Relaxed point defects in Sc2CoRhGe2 (P21/m)

Each is one defect in a periodic cell, named by the atoms that it adds and removes. Nearby atoms may have rearranged, and its site needn't be the most stable one. Unless it was free, the lattice is the bulk crystal's, which may come from another functional.

One Sc vacancy (Co16Ge32Rh16Sc31, net moment 0.6 μB), relaxed in r2SCAN:
95
Lattice="6.5403 -8.2222 0.069 13.0806 0 0.138 26.2401 0 14.5303" pbc="T T T"
Co 7.556 -7.194 0.489
Co 7.586 -3.094 0.535
Co 14.109 -7.194 0.591
Co 14.127 -3.073 0.604
Ge 5.179 -3.083 0.759
Ge 11.719 -3.084 0.828
Ge 11.723 -7.194 0.852
Ge 18.25 -7.194 0.892
Sc 3.324 -1.049 1.385
Sc 9.864 -5.117 1.454
Sc 16.403 -5.125 1.545
Sc 9.863 -1.041 1.476
Sc 6.503 -1.049 2.216
Sc 13.06 -1.027 2.237
Sc 13.044 -5.118 2.285
Sc 19.6 -5.139 2.306
Ge 21.477 -7.194 2.85
Ge 8.391 -3.103 2.819
Ge 14.909 -7.194 2.856
Ge 14.932 -3.064 2.888
Rh 17.393 -7.194 3.311
Rh 10.881 -3.117 3.271
Rh 17.421 -3.05 3.34
Rh 23.919 -7.194 3.368
Rh 8.813 -1.031 4.085
Rh 21.857 -5.178 4.223
Rh 15.353 -5.136 4.154
Rh 15.317 -0.989 4.154
Ge 17.837 -5.142 4.622
Ge 11.296 -1.025 4.553
Ge 17.735 -0.953 4.704
Ge 24.275 -5.214 4.773
Sc 19.771 -7.194 5.175
Sc 13.118 -3.111 5.173
Sc 19.659 -3.056 5.242
Sc 26.184 -7.194 5.318
Sc 16.35 -7.194 5.93
Sc 16.332 -3.097 5.927
Sc 22.872 -3.069 5.996
Ge 21.028 -5.154 6.626
Ge 14.488 -1.013 6.556
Ge 21.053 -1.022 6.647
Ge 27.594 -5.145 6.716
Co 18.644 -5.15 6.896
Co 18.679 -1.041 6.895
Co 25.219 -5.125 6.964
Co 25.184 -1.017 6.965
Co 20.597 -7.194 7.771
Co 20.699 -3.105 7.768
Co 27.24 -3.062 7.837
Co 27.255 -7.194 7.865
Ge 18.294 -3.088 8.021
Ge 24.856 -7.194 8.068
Ge 24.834 -3.079 8.09
Ge 31.338 -7.194 8.163
Sc 16.448 -0.995 8.596
Sc 22.989 -5.171 8.665
Sc 22.982 -1.035 8.736
Sc 29.522 -5.131 8.805
Sc 19.645 -1.038 9.44
Sc 26.186 -5.129 9.509
Sc 26.178 -1.03 9.504
Sc 32.718 -5.136 9.573
Ge 21.512 -3.101 10.042
Ge 28.044 -7.194 10.123
Ge 28.052 -3.066 10.111
Ge 34.592 -7.194 10.154
Rh 23.984 -3.093 10.509
Rh 30.52 -7.194 10.59
Rh 37.056 -7.194 10.617
Rh 30.524 -3.073 10.578
Rh 28.468 -5.13 11.423
Rh 21.928 -1.037 11.354
Rh 28.483 -1.018 11.409
Rh 35.023 -5.149 11.478
Ge 24.401 -1.036 11.82
Ge 30.941 -5.131 11.889
Ge 30.948 -1.016 11.888
Ge 37.489 -5.15 11.957
Sc 26.267 -3.094 12.434
Sc 32.809 -7.194 12.472
Sc 32.808 -3.073 12.503
Sc 39.35 -7.194 12.573
Sc 29.464 -3.078 13.201
Sc 36.007 -7.194 13.278
Sc 42.537 -7.194 13.345
Sc 36.004 -3.089 13.27
Ge 27.612 -1.026 13.825
Ge 34.152 -5.141 13.894
Ge 34.155 -1.031 13.925
Ge 40.695 -5.136 13.995
Co 31.76 -5.137 14.148
Co 38.298 -5.146 14.23
Co 31.757 -1.02 14.161
Co 38.301 -1.03 14.217

One Co vacancy (Co15Ge32Rh16Sc32, net moment 0.3 μB), relaxed in r2SCAN:
95
Lattice="6.5403 -8.2222 0.069 13.0806 0 0.138 26.2401 0 14.5303" pbc="T T T"
Co 7.566 -3.124 0.524
Co 14.111 -7.194 0.588
Co 14.106 -3.042 0.593
Ge 11.708 -7.194 0.834
Ge 18.247 -7.194 0.817
Ge 5.169 -3.086 0.758
Ge 11.709 -3.08 0.827
Sc 9.871 -1.02 1.447
Sc 9.908 -5.114 1.495
Sc 16.411 -5.146 1.516
Sc 16.449 -1.052 1.564
Sc 13.081 -5.139 2.223
Sc 6.541 -1.028 2.154
Sc 13.043 -1.014 2.229
Sc 19.584 -5.153 2.298
Ge 8.376 -3.077 2.792
Ge 14.941 -7.194 2.851
Ge 14.917 -3.09 2.861
Ge 21.461 -7.194 3.004
Rh 10.855 -3.068 3.247
Rh 17.446 -7.194 3.275
Rh 17.395 -3.099 3.316
Rh 23.927 -7.194 3.38
Rh 8.817 -1.023 4.087
Rh 15.357 -5.144 4.156
Rh 21.905 -5.126 4.23
Rh 15.364 -1.041 4.161
Ge 17.822 -5.142 4.632
Ge 11.282 -1.025 4.563
Ge 17.834 -1.033 4.612
Ge 24.374 -5.134 4.681
Sc 19.671 -7.194 5.232
Sc 13.139 -3.079 5.167
Sc 19.68 -3.087 5.236
Sc 26.225 -7.194 5.304
Sc 16.336 -7.194 5.929
Sc 16.338 -3.08 5.943
Sc 22.88 -7.194 6.009
Sc 22.878 -3.087 6.012
Ge 21.029 -5.145 6.647
Ge 14.489 -1.021 6.578
Ge 21.03 -1.03 6.643
Ge 27.57 -5.137 6.712
Co 18.636 -5.142 6.889
Co 25.17 -5.138 6.947
Co 18.63 -1.028 6.878
Co 25.176 -1.025 6.958
Co 20.681 -7.194 7.785
Co 20.689 -3.088 7.784
Co 27.229 -7.194 7.85
Co 27.23 -3.078 7.853
Ge 18.29 -3.082 8.022
Ge 24.829 -7.194 8.088
Ge 24.831 -3.085 8.091
Ge 31.365 -7.194 8.164
Sc 22.977 -5.146 8.736
Sc 22.978 -1.031 8.729
Sc 29.518 -5.136 8.798
Sc 29.517 -1.021 8.805
Sc 19.641 -1.028 9.427
Sc 26.181 -5.138 9.497
Sc 26.164 -1.023 9.508
Sc 32.705 -5.144 9.577
Ge 28.038 -7.194 10.116
Ge 21.492 -3.093 10.052
Ge 28.032 -3.073 10.121
Ge 34.554 -7.194 10.192
Rh 23.962 -3.085 10.508
Rh 30.508 -7.194 10.59
Rh 37.04 -7.194 10.649
Rh 30.502 -3.081 10.577
Rh 28.452 -5.134 11.421
Rh 21.912 -1.033 11.352
Rh 28.46 -1.016 11.434
Rh 35 -5.151 11.503
Ge 24.384 -1.031 11.817
Ge 30.924 -5.136 11.886
Ge 37.49 -5.137 11.943
Ge 30.95 -1.03 11.874
Sc 26.263 -3.071 12.431
Sc 32.804 -3.096 12.5
Sc 32.784 -7.194 12.571
Sc 39.343 -7.194 12.564
Sc 29.459 -3.063 13.203
Sc 36.054 -7.194 13.269
Sc 42.505 -7.194 13.332
Sc 35.999 -3.103 13.272
Ge 34.137 -5.168 13.934
Ge 27.596 -0.999 13.865
Ge 34.138 -1.042 13.914
Ge 40.678 -5.124 13.983
Co 31.735 -5.126 14.138
Co 38.276 -5.141 14.22
Co 31.736 -1.026 14.151
Co 38.275 -1.041 14.207

One Rh vacancy (Co16Ge32Rh15Sc32, net moment 0.3 μB), relaxed in r2SCAN:
95
Lattice="6.5403 -8.2222 0.069 13.0806 0 0.138 26.2401 0 14.5303" pbc="T T T"
Co 7.566 -3.086 0.52
Co 7.622 -7.194 0.573
Co 14.119 -7.194 0.598
Co 14.107 -3.081 0.589
Ge 11.732 -7.194 0.785
Ge 5.168 -3.087 0.753
Ge 11.708 -3.08 0.822
Ge 18.283 -7.194 0.898
Sc 9.867 -5.176 1.495
Sc 16.434 -5.134 1.54
Sc 9.893 -1.033 1.471
Sc 16.407 -0.991 1.564
Sc 6.583 -1.065 2.13
Sc 13.123 -5.101 2.199
Sc 13.078 -1.026 2.247
Sc 19.618 -5.14 2.316
Ge 14.929 -7.194 2.838
Ge 8.383 -3.086 2.775
Ge 14.923 -3.081 2.844
Ge 21.483 -7.194 2.994
Rh 10.847 -3.128 3.229
Rh 17.402 -7.194 3.317
Rh 17.387 -3.039 3.298
Rh 8.81 -1.024 4.084
Rh 15.35 -5.142 4.153
Rh 21.854 -5.113 4.243
Rh 15.314 -1.054 4.174
Ge 11.282 -1.048 4.536
Ge 24.367 -5.198 4.625
Ge 17.822 -5.118 4.605
Ge 17.827 -0.968 4.556
Sc 19.659 -7.194 5.238
Sc 13.125 -3.114 5.161
Sc 19.665 -3.053 5.23
Sc 26.261 -7.194 5.279
Sc 16.345 -7.194 5.938
Sc 22.886 -7.194 5.887
Sc 16.339 -3.062 5.923
Sc 22.879 -3.105 5.992
Ge 14.478 -1.028 6.586
Ge 21.024 -1.029 6.642
Ge 21.019 -5.139 6.655
Ge 27.564 -5.138 6.711
Co 25.152 -5.158 6.931
Co 18.619 -5.132 6.876
Co 18.612 -1.009 6.862
Co 25.159 -1.034 6.945
Co 20.682 -7.194 7.775
Co 27.219 -7.194 7.845
Co 20.685 -3.084 7.788
Co 27.225 -3.083 7.857
Ge 18.285 -3.071 8.011
Ge 24.811 -7.194 8.087
Ge 24.825 -3.096 8.08
Ge 31.369 -7.194 8.158
Sc 22.97 -5.151 8.727
Sc 16.43 -1.016 8.658
Sc 22.98 -1.038 8.72
Sc 29.52 -5.129 8.789
Sc 19.635 -1.024 9.425
Sc 26.176 -5.143 9.494
Sc 26.175 -1.032 9.498
Sc 32.715 -5.134 9.567
Ge 21.501 -3.084 10.048
Ge 28.044 -7.194 10.101
Ge 28.042 -3.083 10.117
Ge 34.574 -7.194 10.183
Rh 23.977 -3.085 10.508
Rh 30.512 -7.194 10.577
Rh 37.048 -7.194 10.649
Rh 30.517 -3.082 10.577
Rh 28.466 -5.142 11.421
Rh 21.926 -1.025 11.352
Rh 28.469 -1.026 11.423
Rh 35.009 -5.141 11.492
Ge 24.401 -1.026 11.816
Ge 30.942 -5.14 11.885
Ge 30.945 -1.023 11.884
Ge 37.486 -5.144 11.953
Sc 26.265 -3.081 12.43
Sc 32.812 -7.194 12.511
Sc 32.806 -3.086 12.499
Sc 39.357 -7.194 12.555
Sc 29.462 -3.077 13.203
Sc 36.012 -7.194 13.294
Sc 36.002 -3.09 13.272
Sc 42.547 -7.194 13.355
Ge 34.16 -5.141 13.919
Ge 27.62 -1.025 13.85
Ge 34.162 -1.031 13.91
Ge 40.702 -5.136 13.979
Co 31.754 -5.139 14.148
Co 38.294 -5.135 14.222
Co 31.753 -1.032 14.153
Co 38.295 -1.028 14.217

One Ge vacancy (Co16Ge31Rh16Sc32, net moment 0.3 μB), relaxed in r2SCAN:
95
Lattice="6.5403 -8.2222 0.069 13.0806 0 0.138 26.2401 0 14.5303" pbc="T T T"
Co 7.585 -7.194 0.462
Co 7.556 -3.074 0.533
Co 14.132 -7.194 0.587
Co 14.096 -3.092 0.602
Ge 11.741 -7.194 0.826
Ge 5.172 -3.066 0.774
Ge 11.712 -3.101 0.843
Ge 18.269 -7.194 0.888
Sc 9.839 -5.252 1.54
Sc 16.413 -5.128 1.534
Sc 9.873 -1.039 1.465
Sc 16.379 -0.915 1.609
Sc 13.088 -5.129 2.243
Sc 6.548 -1.037 2.174
Sc 19.626 -5.182 2.331
Sc 13.086 -0.985 2.262
Ge 14.953 -7.194 2.845
Ge 8.389 -3.13 2.789
Ge 14.929 -3.037 2.858
Rh 10.865 -3.085 3.245
Rh 17.446 -7.194 3.312
Rh 17.406 -3.082 3.314
Rh 24.024 -7.194 3.389
Rh 15.345 -5.122 4.146
Rh 8.804 -1.045 4.077
Rh 21.833 -5.222 4.223
Rh 15.293 -0.945 4.154
Ge 17.819 -5.134 4.636
Ge 11.279 -1.033 4.567
Ge 17.795 -1.027 4.616
Ge 24.335 -5.14 4.685
Sc 19.767 -7.194 5.133
Sc 13.117 -3.088 5.153
Sc 19.657 -3.079 5.222
Sc 26.215 -7.194 5.267
Sc 16.331 -7.194 5.927
Sc 16.291 -3.044 5.901
Sc 22.884 -7.194 6.016
Sc 22.831 -3.123 5.97
Ge 14.467 -1.002 6.591
Ge 21.021 -1.028 6.637
Ge 21.007 -5.165 6.66
Ge 27.561 -5.138 6.706
Co 18.624 -5.144 6.892
Co 25.157 -5.143 6.933
Co 18.617 -1.023 6.864
Co 25.164 -1.022 6.961
Co 20.652 -7.194 7.804
Co 27.225 -7.194 7.844
Co 20.685 -3.095 7.766
Co 27.226 -3.072 7.835
Ge 18.282 -3.082 8.008
Ge 24.83 -7.194 8.099
Ge 24.822 -3.085 8.077
Ge 31.351 -7.194 8.158
Sc 22.974 -5.139 8.729
Sc 22.971 -1.037 8.717
Sc 29.511 -5.129 8.786
Sc 29.515 -1.028 8.798
Sc 19.636 -1.031 9.429
Sc 26.176 -5.136 9.498
Sc 26.16 -1.022 9.513
Sc 32.701 -5.145 9.582
Ge 21.491 -3.092 10.046
Ge 28.041 -7.194 10.111
Ge 28.031 -3.075 10.115
Ge 34.573 -7.194 10.183
Rh 23.968 -3.087 10.505
Rh 30.509 -7.194 10.588
Rh 30.509 -3.08 10.574
Rh 37.044 -7.194 10.653
Rh 21.926 -1.032 11.348
Rh 28.466 -5.134 11.417
Rh 28.462 -1.023 11.437
Rh 35.003 -5.143 11.506
Ge 24.398 -1.031 11.824
Ge 30.939 -5.136 11.893
Ge 30.941 -1.025 11.892
Ge 37.481 -5.142 11.961
Sc 26.261 -3.082 12.437
Sc 32.82 -7.194 12.524
Sc 32.801 -3.085 12.506
Sc 39.35 -7.194 12.571
Sc 29.47 -3.077 13.218
Sc 36.023 -7.194 13.306
Sc 36.01 -3.09 13.287
Sc 42.546 -7.194 13.352
Ge 34.166 -5.117 13.937
Ge 27.626 -1.05 13.868
Ge 34.16 -1.034 13.91
Ge 40.7 -5.133 13.979
Co 31.751 -5.117 14.161
Co 38.307 -5.143 14.221
Co 31.767 -1.024 14.152
Co 38.292 -1.05 14.23
